Relaxed structures from a DFT study of these cases:
- bis(ethylbenzene)molybdenum adsorbed on a full inhibitor layer of butanal (bound by butanal → C4H8O*; 0.9 per nm²) on amorphous Si3N4 with 4.3 NH2 and 4.3 NH per nm²
- the reaction Mo(PhEt)2 → Mo(PhEt)* + PhEt (Mo(PhEt)2 = bis(ethylbenzene)molybdenum) at a full inhibitor layer of butanal (bound by butanal → C4H8O*; 0.9 per nm²) on amorphous Si3N4 with 4.3 NH2 and 4.3 NH per nm²
- the reaction [C4H8O]* + Mo(PhEt)2 → [C4H8O]Mo(PhEt)* + PhEt (Mo(PhEt)2 = bis(ethylbenzene)molybdenum) at a full inhibitor layer of butanal (bound by butanal → C4H8O*; 0.9 per nm²) on amorphous Si3N4 with 4.3 NH2 and 4.3 NH per nm²

They can include metastable forms and reference structures, such as a clean host or a free molecule. Learned potentials proposed many of the starting structures, and made any amorphous part.

A slab (C20H56MoN46OSi31), relaxed in r2SCAN+rVV10 with the first 39 atoms held:
155
Lattice="10.7284 0 0 0.5929 10.8538 0 0 0 27.5" pbc="T T F"
H 2.188 4.547 6
H 5.754 2.33 6.18
H 10.494 4.261 6.169
H 3.997 7.335 6.398
H 6.981 8.052 6.417
H 3.483 2.948 6.589
H 6.258 10.457 6.727
H 5.228 4.859 6.786
Si 1.007 4.577 6.898
H 1.956 8.568 7.009
H 10.335 1.802 7.178
N 3.734 6.919 7.282
Si 5.192 1.868 7.478
N 3.711 2.662 7.536
N 8.811 6.255 7.483
H 2.967 10.382 7.474
N 5.474 0.144 7.553
H 8.732 0.884 7.605
H 11.187 8.916 7.608
N 0.959 6.191 7.706
Si 7.428 7.49 7.714
N 8.138 0.096 7.828
Si 4.791 5.75 7.882
Si 2.231 7.385 7.867
N 10.335 8.554 8.019
N 1.193 3.546 8.275
Si 10.277 6.88 8.401
N 3.258 10.443 8.433
Si 10.619 2.415 8.501
N 6.178 6.616 8.522
Si 6.697 0.455 8.707
N 6.376 2.136 8.839
Si 2.889 3.427 8.774
Si 9.291 9.658 8.783
Si 8.696 4.95 8.914
N 7.897 8.588 8.904
N 9.094 3.269 8.985
N 3.942 4.813 9.137
N 2.371 7.853 9.543
Si 2.248 0.8 9.614
N 0.538 1.121 9.583
Si 3.468 9.264 9.632
Si 7.501 3.027 9.832
N 9.792 5.988 9.791
N 7.274 4.741 9.891
N 3.066 2.268 10.01
N 4.977 8.665 9.96
Si 6.627 8.939 10.009
Si 6.392 6.183 10.207
N 7.129 10.545 10.314
N 9.729 10.489 10.316
Si 3.892 5.088 10.822
N 3.363 10.551 10.819
Si 10.571 0.233 10.995
Si 1.976 7.091 11.123
N 6.882 7.621 11.131
N 4.979 6.27 11.214
N 2.284 5.359 11.301
N 7.819 2.446 11.439
Si 10.025 5.78 11.45
Si 8.447 10.34 11.455
Si 3.649 2.468 11.637
N 4.633 3.802 11.596
Si 4.79 7.947 11.579
N 10.507 4.155 11.812
N 0.395 7.075 11.805
N 3.093 8.012 12.089
N 8.888 8.823 12.142
N 0.892 9.701 12.053
N 4.766 1.281 12.202
Si 4.389 10.734 12.244
N 10.529 1.415 12.258
Si 9.459 2.788 12.255
Si 1.422 4.281 12.412
Si 6.482 1.754 12.511
H 5.12 4.023 12.46
N 8.673 6.052 12.473
Si 7.859 7.54 12.522
Si 10.497 8.506 12.534
N 2.234 2.753 12.63
N 5.241 9.302 12.593
N 7.418 0.366 12.866
Si 2.318 9.332 12.972
H 8.52 5.366 13.202
N 2.416 0.051 13.313
Si 1.296 1.408 13.264
H 5.887 9.214 13.372
H 7.854 10.621 13.667
N 6.277 2.891 13.767
N 9.091 3.199 13.912
N 1.242 4.907 14.024
H 7.124 3.334 14.108
H 0.738 5.785 14.105
N 7.148 7.838 14.063
O 10.351 8.291 14.187
H 9.846 3.75 14.313
H 8.901 2.403 14.511
H 5.584 2.735 14.482
H 6.457 7.218 14.466
H 2.112 7.582 14.49
N 1.928 8.58 14.486
H 2.071 4.941 14.608
H 4.017 6.463 14.641
H 7.883 7.991 14.748
N 0.777 1.478 14.899
H 5.918 4.88 14.866
C 0.629 8.848 15.041
H 11.22 9.938 15.065
H 0.305 2.293 15.258
H 4.344 1.649 15.5
H 1.472 1.164 15.561
H 2.52 3.126 15.623
C 4.544 6.388 15.589
C 5.641 5.494 15.714
H 8.861 5.669 15.743
H 7.44 3.651 16.342
C 0.459 8.29 16.442
H 0.879 7.275 16.473
H 5.258 10.285 16.546
C 4.577 1.606 16.569
C 2.763 3.376 16.647
H 3.362 7.909 16.57
H 5.659 1.728 16.681
C 8.872 5.218 16.738
C 4.183 7.213 16.679
H 10.119 8.2 16.657
H 9.718 4.529 16.788
H 1.155 4.822 16.854
C 6.371 5.397 16.926
H 3.083 0.083 16.965
C 7.562 4.487 17.036
C 4.158 0.229 17.091
H 2.117 9.47 17.116
C 3.854 2.721 17.273
C 1.988 4.335 17.349
Mo 4.163 5.015 17.371
H 9.046 6.016 17.464
C 1.13 9.177 17.485
H 0.558 10.107 17.579
C 4.895 7.119 17.897
H 7.599 4.062 18.043
C 5.977 6.212 18.022
H 4.387 0.124 18.154
C 4.198 3.091 18.597
C 2.316 4.661 18.685
H 4.604 7.736 18.74
H 1.917 7.625 18.762
C 1.269 8.501 18.84
H 6.514 6.135 18.961
H 5.056 2.628 19.074
H 1.733 5.4 19.222
H 11.027 8.167 19.216
C 3.434 4.055 19.304
H 1.701 9.175 19.583
H 3.709 4.33 20.316

A slab (C20H56MoN46OSi31), relaxed in r2SCAN+rVV10 with the first 39 atoms held:
155
Lattice="10.7284 0 0 0.5929 10.8538 0 0 0 27.5" pbc="T T F"
H 2.188 4.547 6
H 5.754 2.33 6.18
H 10.494 4.261 6.169
H 3.997 7.335 6.398
H 6.981 8.052 6.417
H 3.483 2.948 6.589
H 6.258 10.457 6.727
H 5.228 4.859 6.786
Si 1.007 4.577 6.898
H 1.956 8.568 7.009
H 10.335 1.802 7.178
N 3.734 6.919 7.282
Si 5.192 1.868 7.478
N 3.711 2.662 7.536
N 8.811 6.255 7.483
H 2.967 10.382 7.474
N 5.474 0.144 7.553
H 8.732 0.884 7.605
H 11.187 8.916 7.608
N 0.959 6.191 7.706
Si 7.428 7.49 7.714
N 8.138 0.096 7.828
Si 4.791 5.75 7.882
Si 2.231 7.385 7.867
N 10.335 8.554 8.019
N 1.193 3.546 8.275
Si 10.277 6.88 8.401
N 3.258 10.443 8.433
Si 10.619 2.415 8.501
N 6.178 6.616 8.522
Si 6.697 0.455 8.707
N 6.376 2.136 8.839
Si 2.889 3.427 8.774
Si 9.291 9.658 8.783
Si 8.696 4.95 8.914
N 7.897 8.588 8.904
N 9.094 3.269 8.985
N 3.942 4.813 9.137
N 2.371 7.853 9.543
Si 2.247 0.799 9.614
N 0.536 1.121 9.585
Si 3.468 9.264 9.631
Si 7.501 3.028 9.831
N 9.793 5.989 9.793
N 7.274 4.741 9.89
N 3.067 2.265 10.006
N 4.978 8.665 9.959
Si 6.628 8.939 10.009
Si 6.392 6.183 10.207
N 7.13 10.544 10.315
N 9.729 10.486 10.319
Si 3.892 5.09 10.822
N 3.361 10.55 10.819
Si 10.57 0.234 10.998
Si 1.974 7.092 11.125
N 6.884 7.62 11.13
N 4.98 6.272 11.213
N 2.283 5.361 11.302
N 7.816 2.448 11.44
Si 10.025 5.782 11.453
Si 8.447 10.335 11.457
Si 3.652 2.469 11.631
N 4.636 3.803 11.593
Si 4.789 7.948 11.577
N 10.506 4.155 11.816
N 0.395 7.076 11.814
N 3.094 8.014 12.085
N 0.893 9.702 12.053
N 4.767 1.28 12.192
N 8.887 8.821 12.155
Si 4.39 10.736 12.24
N 10.528 1.416 12.263
Si 9.457 2.789 12.257
Si 1.423 4.28 12.413
Si 6.481 1.751 12.506
H 5.116 4.023 12.461
N 8.673 6.051 12.476
Si 7.856 7.537 12.525
Si 10.498 8.509 12.546
N 2.238 2.753 12.62
N 5.243 9.304 12.589
N 7.42 0.366 12.866
Si 2.324 9.336 12.966
H 8.505 5.356 13.192
N 2.418 0.057 13.312
Si 1.301 1.415 13.263
H 5.871 9.207 13.381
H 7.861 10.624 13.669
N 6.255 2.872 13.775
N 9.075 3.2 13.911
N 1.251 4.89 14.031
H 7.095 3.302 14.144
H 0.763 5.774 14.137
N 7.129 7.819 14.062
O 10.361 8.313 14.203
H 9.824 3.756 14.318
H 8.885 2.403 14.508
H 5.553 2.681 14.474
H 6.441 7.187 14.452
H 2.112 7.583 14.478
N 1.942 8.584 14.478
H 2.068 4.875 14.631
H 3.979 6.3 14.689
H 7.85 7.978 14.759
N 0.787 1.51 14.896
H 5.923 4.78 14.93
C 0.653 8.875 15.04
H 11.256 9.966 15.048
H 0.251 2.295 15.226
H 3.805 1.998 15.441
H 1.488 1.248 15.573
C 4.547 6.298 15.616
H 8.888 5.774 15.66
H 5.571 0.357 15.81
C 5.663 5.432 15.753
H 1.971 3.46 16.214
H 7.576 3.717 16.377
C 3.993 1.671 16.47
H 6.159 1.862 16.537
H 0.87 7.309 16.479
C 0.496 8.342 16.451
H 3.273 0.857 16.644
C 5.392 1.086 16.604
H 3.36 7.841 16.551
H 9.834 4.703 16.699
C 8.955 5.352 16.666
C 4.206 7.178 16.667
H 10.159 8.301 16.696
C 6.455 5.439 16.932
C 7.686 4.582 17.037
C 2.525 3.619 17.132
H 2.217 9.474 17.065
C 3.654 2.802 17.408
H 9.123 6.179 17.36
Mo 4.273 5.046 17.519
C 1.234 9.207 17.469
H 5.52 0.568 17.556
H 0.693 10.152 17.588
H 1.233 5.226 17.821
C 4.968 7.176 17.859
C 2.102 4.617 18.046
C 6.093 6.318 17.985
H 7.775 4.196 18.057
C 4.378 3.038 18.605
H 1.997 7.608 18.707
H 4.693 7.832 18.677
H 5.261 2.452 18.825
C 1.395 8.515 18.815
H 6.673 6.318 18.902
H 11.153 8.225 19.227
C 2.812 4.813 19.255
C 3.958 4.031 19.527
H 1.886 9.161 19.545
H 2.498 5.578 19.954
H 4.523 4.195 20.437

A slab (C20H56MoN46OSi31), relaxed in r2SCAN+rVV10 with the first 39 atoms held:
155
Lattice="10.7284 0 0 0.5929 10.8538 0 0 0 27.5" pbc="T T F"
H 2.188 4.547 6
H 5.754 2.33 6.18
H 10.494 4.261 6.169
H 3.997 7.335 6.398
H 6.981 8.052 6.417
H 3.483 2.948 6.589
H 6.258 10.457 6.727
H 5.228 4.859 6.786
Si 1.007 4.577 6.898
H 1.956 8.568 7.009
H 10.335 1.802 7.178
N 3.734 6.919 7.282
Si 5.192 1.868 7.478
N 3.711 2.662 7.536
N 8.811 6.255 7.483
H 2.967 10.382 7.474
N 5.474 0.144 7.553
H 8.732 0.884 7.605
H 11.187 8.916 7.608
N 0.959 6.191 7.706
Si 7.428 7.49 7.714
N 8.138 0.096 7.828
Si 4.791 5.75 7.882
Si 2.231 7.385 7.867
N 10.335 8.554 8.019
N 1.193 3.546 8.275
Si 10.277 6.88 8.401
N 3.258 10.443 8.433
Si 10.619 2.415 8.501
N 6.178 6.616 8.522
Si 6.697 0.455 8.707
N 6.376 2.136 8.839
Si 2.889 3.427 8.774
Si 9.291 9.658 8.783
Si 8.696 4.95 8.914
N 7.897 8.588 8.904
N 9.094 3.269 8.985
N 3.942 4.813 9.137
N 2.371 7.853 9.543
Si 2.248 0.799 9.614
N 0.538 1.124 9.586
Si 3.467 9.264 9.632
Si 7.501 3.028 9.833
N 9.793 5.988 9.792
N 7.274 4.742 9.891
N 3.07 2.266 10.006
N 4.976 8.665 9.959
Si 6.626 8.94 10.008
Si 6.391 6.183 10.207
N 7.129 10.545 10.313
N 9.73 10.493 10.316
Si 3.894 5.087 10.822
N 3.362 10.551 10.819
Si 10.571 0.236 10.997
Si 1.977 7.091 11.124
N 6.878 7.622 11.131
N 4.979 6.27 11.213
N 2.285 5.359 11.302
N 7.816 2.448 11.442
Si 10.026 5.78 11.452
Si 8.448 10.336 11.452
Si 3.655 2.467 11.631
N 4.64 3.801 11.593
Si 4.791 7.948 11.579
N 10.507 4.154 11.815
N 0.397 7.074 11.811
N 0.894 9.701 12.047
N 3.094 8.014 12.087
N 8.89 8.817 12.135
N 4.768 1.278 12.194
Si 4.389 10.734 12.243
N 10.53 1.415 12.266
Si 9.458 2.788 12.26
Si 1.424 4.279 12.412
Si 6.483 1.747 12.511
H 5.116 4.024 12.463
N 8.673 6.051 12.473
Si 7.859 7.538 12.521
Si 10.498 8.509 12.534
N 2.24 2.753 12.618
N 5.24 9.302 12.594
N 7.422 0.36 12.864
Si 2.319 9.335 12.967
H 8.503 5.356 13.189
N 2.416 0.054 13.314
Si 1.304 1.416 13.265
H 5.889 9.215 13.37
H 7.862 10.616 13.666
N 6.259 2.857 13.788
N 9.08 3.199 13.914
N 1.25 4.888 14.03
H 0.756 5.769 14.134
N 7.142 7.833 14.059
H 7.093 3.297 14.158
O 10.346 8.314 14.188
H 9.829 3.757 14.317
H 8.898 2.401 14.513
H 5.549 2.669 14.479
H 6.446 7.214 14.454
H 2.102 7.58 14.475
N 1.927 8.58 14.478
H 2.068 4.882 14.629
H 3.955 6.341 14.652
H 7.87 7.984 14.752
N 0.806 1.522 14.903
H 5.87 4.788 14.931
C 0.633 8.858 15.04
H 11.236 9.949 15.071
H 0.305 2.328 15.241
H 3.769 2.025 15.483
H 1.508 1.234 15.57
H 8.887 5.745 15.65
C 4.531 6.36 15.574
C 5.633 5.478 15.729
H 2.007 3.498 16.241
H 4.48 10.544 16.218
H 5.264 1.833 16.407
H 7.5 3.735 16.402
H 0.857 7.263 16.447
C 0.462 8.289 16.436
C 4.172 1.834 16.485
H 3.39 7.965 16.459
C 4.218 7.284 16.595
H 9.79 4.655 16.71
C 8.934 5.334 16.662
H 10.121 8.221 16.655
C 6.433 5.508 16.902
C 3.703 0.46 16.97
C 7.637 4.615 17.037
H 2.147 9.426 17.116
H 2.632 0.472 17.185
C 2.56 3.682 17.155
H 9.126 6.163 17.346
C 3.738 2.934 17.412
Mo 4.262 5.171 17.514
C 1.159 9.142 17.488
H 0.605 10.079 17.61
C 4.996 7.314 17.776
H 4.212 0.179 17.894
H 1.21 5.236 17.856
C 6.099 6.434 17.925
H 7.705 4.255 18.068
C 2.106 4.664 18.072
C 4.459 3.192 18.607
H 4.745 8.009 18.569
H 1.941 7.549 18.715
H 5.373 2.641 18.805
H 6.686 6.453 18.838
C 1.303 8.43 18.825
H 11.06 8.097 19.203
C 2.824 4.894 19.271
C 4.003 4.161 19.536
H 1.75 9.078 19.582
H 2.484 5.646 19.973
H 4.569 4.352 20.441

A slab (C4H36N46OSi31), relaxed in r2SCAN+rVV10 with the first 39 atoms held:
118
Lattice="10.7284 0 0 0.5929 10.8538 0 0 0 27.5" pbc="T T F"
H 2.188 4.547 6
H 5.754 2.33 6.18
H 10.494 4.261 6.169
H 3.997 7.335 6.398
H 6.981 8.052 6.417
H 3.483 2.948 6.589
H 6.258 10.457 6.727
H 5.228 4.859 6.786
Si 1.007 4.577 6.898
H 1.956 8.568 7.009
H 10.335 1.802 7.178
N 3.734 6.919 7.282
Si 5.192 1.868 7.478
N 3.711 2.662 7.536
N 8.811 6.255 7.483
H 2.967 10.382 7.474
N 5.474 0.144 7.553
H 8.732 0.884 7.605
H 11.187 8.916 7.608
N 0.959 6.191 7.706
Si 7.428 7.49 7.714
N 8.138 0.096 7.828
Si 4.791 5.75 7.882
Si 2.231 7.385 7.867
N 10.335 8.554 8.019
N 1.193 3.546 8.275
Si 10.277 6.88 8.401
N 3.258 10.443 8.433
Si 10.619 2.415 8.501
N 6.178 6.616 8.522
Si 6.697 0.455 8.707
N 6.376 2.136 8.839
Si 2.889 3.427 8.774
Si 9.291 9.658 8.783
Si 8.696 4.95 8.914
N 7.897 8.588 8.904
N 9.094 3.269 8.985
N 3.942 4.813 9.137
N 2.371 7.853 9.543
Si 2.241 0.798 9.615
N 0.529 1.119 9.593
Si 3.468 9.265 9.633
Si 7.501 3.028 9.835
N 9.796 5.987 9.791
N 7.274 4.74 9.887
N 3.068 2.263 10.001
N 4.98 8.668 9.958
Si 6.632 8.938 10.011
Si 6.395 6.182 10.203
N 7.131 10.543 10.319
N 9.725 10.463 10.339
Si 3.892 5.095 10.821
N 3.359 10.553 10.821
Si 10.565 0.227 11.013
Si 1.967 7.096 11.124
N 6.906 7.609 11.112
N 4.984 6.275 11.213
N 2.281 5.364 11.3
N 7.813 2.46 11.45
Si 10.03 5.778 11.45
Si 8.437 10.332 11.479
Si 3.657 2.469 11.621
N 4.638 3.807 11.588
Si 4.783 7.95 11.569
N 10.51 4.148 11.804
N 0.388 7.082 11.819
N 3.095 8.018 12.072
N 0.884 9.698 12.073
N 4.77 1.285 12.194
N 8.86 8.827 12.23
Si 4.394 10.737 12.24
N 10.531 1.411 12.282
Si 9.459 2.789 12.269
Si 1.424 4.27 12.398
Si 6.481 1.773 12.527
H 5.104 4.026 12.463
N 8.683 6.039 12.474
Si 7.843 7.509 12.526
N 2.243 2.75 12.604
Si 10.489 8.507 12.582
N 5.263 9.307 12.572
N 7.421 0.387 12.878
Si 2.323 9.328 12.966
H 8.519 5.341 13.189
N 2.422 0.045 13.318
Si 1.317 1.417 13.272
H 5.784 9.17 13.43
H 7.875 10.654 13.689
N 6.225 2.884 13.807
N 9.078 3.214 13.917
N 1.244 4.866 14.023
N 7.014 7.643 14.044
H 0.781 5.761 14.13
H 7.034 3.344 14.206
O 10.379 8.315 14.235
H 9.836 3.763 14.316
H 6.35 6.917 14.285
H 2.195 7.531 14.428
H 8.892 2.422 14.523
H 5.495 2.683 14.472
N 1.977 8.521 14.456
H 2.056 4.821 14.623
H 7.676 7.741 14.807
N 0.863 1.567 14.923
C 0.717 8.768 15.09
H 0.447 2.43 15.24
H 0.608 9.855 15.212
H 1.601 1.289 15.555
H 0.702 7.01 16.306
C 0.554 8.091 16.437
H 3.41 8.467 16.557
H 10.239 8.228 16.733
H 2.943 7.033 17.476
C 2.915 8.127 17.466
C 1.476 8.627 17.534
H 1.463 9.723 17.499
H 3.491 8.477 18.326
H 1.05 8.351 18.504

A slab (C4H36N46OSi31), relaxed in r2SCAN+rVV10 with the first 39 atoms held:
118
Lattice="10.7284 0 0 0.5929 10.8538 0 0 0 27.5" pbc="T T F"
H 2.188 4.547 6
H 5.754 2.33 6.18
H 10.494 4.261 6.169
H 3.997 7.335 6.398
H 6.981 8.052 6.417
H 3.483 2.948 6.589
H 6.258 10.457 6.727
H 5.228 4.859 6.786
Si 1.007 4.577 6.898
H 1.956 8.568 7.009
H 10.335 1.802 7.178
N 3.734 6.919 7.282
Si 5.192 1.868 7.478
N 3.711 2.662 7.536
N 8.811 6.255 7.483
H 2.967 10.382 7.474
N 5.474 0.144 7.553
H 8.732 0.884 7.605
H 11.187 8.916 7.608
N 0.959 6.191 7.706
Si 7.428 7.49 7.714
N 8.138 0.096 7.828
Si 4.791 5.75 7.882
Si 2.231 7.385 7.867
N 10.335 8.554 8.019
N 1.193 3.546 8.275
Si 10.277 6.88 8.401
N 3.258 10.443 8.433
Si 10.619 2.415 8.501
N 6.178 6.616 8.522
Si 6.697 0.455 8.707
N 6.376 2.136 8.839
Si 2.889 3.427 8.774
Si 9.291 9.658 8.783
Si 8.696 4.95 8.914
N 7.897 8.588 8.904
N 9.094 3.269 8.985
N 3.942 4.813 9.137
N 2.371 7.853 9.543
Si 2.238 0.797 9.614
N 0.526 1.118 9.594
Si 3.468 9.265 9.632
Si 7.501 3.028 9.834
N 9.797 5.987 9.791
N 7.273 4.74 9.886
N 3.066 2.262 10
N 4.98 8.668 9.961
Si 6.633 8.935 10.013
Si 6.396 6.182 10.203
N 7.131 10.541 10.321
N 9.725 10.456 10.342
Si 3.893 5.097 10.821
N 3.357 10.551 10.82
Si 10.562 0.226 11.016
Si 1.964 7.096 11.123
N 6.917 7.605 11.106
N 4.985 6.277 11.215
N 2.28 5.365 11.298
N 7.812 2.461 11.449
Si 10.028 5.778 11.45
Si 8.435 10.328 11.482
Si 3.656 2.468 11.619
N 4.635 3.807 11.588
Si 4.774 7.951 11.571
N 10.508 4.148 11.802
N 11.113 7.082 11.818
N 3.089 8.017 12.076
N 0.881 9.698 12.082
N 4.769 1.285 12.19
N 8.858 8.828 12.243
Si 4.392 10.737 12.238
N 10.529 1.412 12.28
Si 9.457 2.79 12.268
Si 1.423 4.269 12.394
Si 6.479 1.773 12.524
H 5.106 4.025 12.462
N 8.68 6.035 12.472
Si 7.841 7.505 12.526
N 2.241 2.748 12.602
Si 10.487 8.504 12.586
N 5.262 9.306 12.569
N 7.418 0.387 12.877
Si 2.321 9.329 12.973
H 8.523 5.341 13.192
N 2.421 0.045 13.317
Si 1.313 1.416 13.27
H 5.772 9.163 13.434
H 7.879 10.661 13.694
N 6.224 2.883 13.805
N 9.077 3.21 13.918
N 1.247 4.864 14.02
N 7.006 7.631 14.04
H 0.791 5.763 14.13
H 7.032 3.342 14.205
O 10.384 8.299 14.239
H 9.836 3.758 14.315
H 6.367 6.885 14.285
H 2.208 7.532 14.427
H 8.9 2.413 14.519
H 5.493 2.684 14.471
N 1.984 8.52 14.465
H 2.062 4.811 14.616
H 7.661 7.758 14.804
N 0.859 1.562 14.921
C 0.719 8.748 15.096
H 0.453 2.426 15.245
H 0.599 9.831 15.239
H 1.594 1.269 15.55
H 0.736 6.96 16.258
C 0.588 8.035 16.427
H 10.288 8.157 16.781
H 2.587 8.445 17.088
C 1.569 8.544 17.474
H 1.405 9.617 17.625
H 1.618 6.74 18.676
C 1.431 7.809 18.801
H 11.153 7.921 19.211
H 2.137 8.185 19.544

A slab (C20H56MoN46OSi31), relaxed in r2SCAN+rVV10 with the first 39 atoms held:
155
Lattice="10.7284 0 0 0.5929 10.8538 0 0 0 27.5" pbc="T T F"
H 2.188 4.547 6
H 5.754 2.33 6.18
H 10.494 4.261 6.169
H 3.997 7.335 6.398
H 6.981 8.052 6.417
H 3.483 2.948 6.589
H 6.258 10.457 6.727
H 5.228 4.859 6.786
Si 1.007 4.577 6.898
H 1.956 8.568 7.009
H 10.335 1.802 7.178
N 3.734 6.919 7.282
Si 5.192 1.868 7.478
N 3.711 2.662 7.536
N 8.811 6.255 7.483
H 2.967 10.382 7.474
N 5.474 0.144 7.553
H 8.732 0.884 7.605
H 11.187 8.916 7.608
N 0.959 6.191 7.706
Si 7.428 7.49 7.714
N 8.138 0.096 7.828
Si 4.791 5.75 7.882
Si 2.231 7.385 7.867
N 10.335 8.554 8.019
N 1.193 3.546 8.275
Si 10.277 6.88 8.401
N 3.258 10.443 8.433
Si 10.619 2.415 8.501
N 6.178 6.616 8.522
Si 6.697 0.455 8.707
N 6.376 2.136 8.839
Si 2.889 3.427 8.774
Si 9.291 9.658 8.783
Si 8.696 4.95 8.914
N 7.897 8.588 8.904
N 9.094 3.269 8.985
N 3.942 4.813 9.137
N 2.371 7.853 9.543
Si 2.256 0.802 9.613
N 0.549 1.138 9.596
Si 3.463 9.267 9.635
Si 7.502 3.031 9.839
N 9.788 5.987 9.798
N 7.27 4.742 9.886
N 3.091 2.265 9.999
N 4.97 8.661 9.96
Si 6.62 8.936 10.004
Si 6.387 6.182 10.209
N 7.126 10.543 10.3
N 9.74 10.515 10.303
Si 3.884 5.091 10.814
N 3.364 10.557 10.819
Si 10.585 0.239 11.006
Si 1.969 7.093 11.129
N 6.872 7.618 11.129
N 4.971 6.27 11.216
N 2.276 5.357 11.293
Si 8.452 10.333 11.422
N 7.813 2.481 11.471
Si 10.011 5.776 11.46
Si 3.664 2.462 11.623
N 4.649 3.808 11.604
Si 4.78 7.949 11.584
N 10.49 4.154 11.849
N 0.391 7.063 11.819
N 0.9 9.693 12.036
N 3.084 8.011 12.101
N 8.894 8.812 12.081
N 4.768 1.274 12.198
N 10.547 1.405 12.292
Si 9.459 2.77 12.31
Si 4.378 10.729 12.252
Si 1.424 4.281 12.409
Si 6.496 1.734 12.517
H 4.969 4.122 12.51
N 8.636 6.04 12.471
Si 7.858 7.555 12.515
Si 10.493 8.513 12.514
N 2.251 2.76 12.595
N 5.231 9.301 12.594
N 7.422 0.343 12.825
Si 2.302 9.32 13
N 2.402 0.042 13.322
Si 1.338 1.436 13.283
H 8.623 5.495 13.324
H 5.903 9.21 13.354
H 7.91 10.604 13.635
H 6.614 3.731 13.724
N 6.31 2.78 13.898
N 9.172 3.021 14.04
N 1.291 4.876 14.033
N 7.17 7.917 14.047
H 0.816 5.763 14.164
O 10.306 8.353 14.155
H 5.365 2.794 14.266
H 9.727 3.827 14.323
H 9.642 2.234 14.495
H 6.554 7.287 14.542
N 1.882 8.591 14.519
H 2.122 4.848 14.611
H 2.116 7.607 14.59
H 7.884 8.237 14.695
H 8.53 0.702 14.931
N 0.914 1.702 14.933
H 6.071 5.489 14.911
H 6.685 10.849 15.028
C 0.575 8.871 15.054
H 11.18 9.964 15.091
H 0.851 2.665 15.242
H 4.155 3.914 15.349
H 8.533 5.954 15.303
H 1.503 1.183 15.572
C 7.927 0.901 15.811
C 6.565 5.138 15.819
C 6.649 0.261 15.925
Mo 7.58 3.145 15.953
C 7.972 5.313 15.975
H 3.716 0.901 16.134
H 5.207 9.439 16.311
C 4.367 4.009 16.427
H 0.454 7.216 16.409
C 10.983 8.297 16.423
H 3.747 6.092 16.487
H 9.902 8.412 16.541
C 5.833 4.231 16.655
H 4.076 3.061 16.884
H 2.445 4.951 16.875
C 8.565 1.279 17.045
H 9.625 1.519 17.032
C 3.516 5.148 16.988
H 3.213 10.703 17.045
C 3.603 0.325 17.056
C 8.627 4.728 17.105
H 2.988 8.367 17.07
C 6.675 10.763 17.125
C 5.309 10.135 17.152
H 9.69 4.875 17.257
H 1.073 10.036 17.381
C 0.968 8.966 17.597
C 6.493 3.675 17.795
H 3.643 1.019 17.9
C 2.318 8.349 17.93
C 7.868 3.965 18.024
H 3.72 5.289 18.051
H 5.19 9.547 18.066
H 2.193 7.309 18.237
C 6.798 0.177 18.321
C 8.003 0.827 18.272
H 5.961 2.996 18.451
H 11.049 8.909 18.475
H 2.809 8.879 18.749
H 8.38 3.461 18.832
H 8.558 0.99 19.191
H 6.987 10.697 19.271
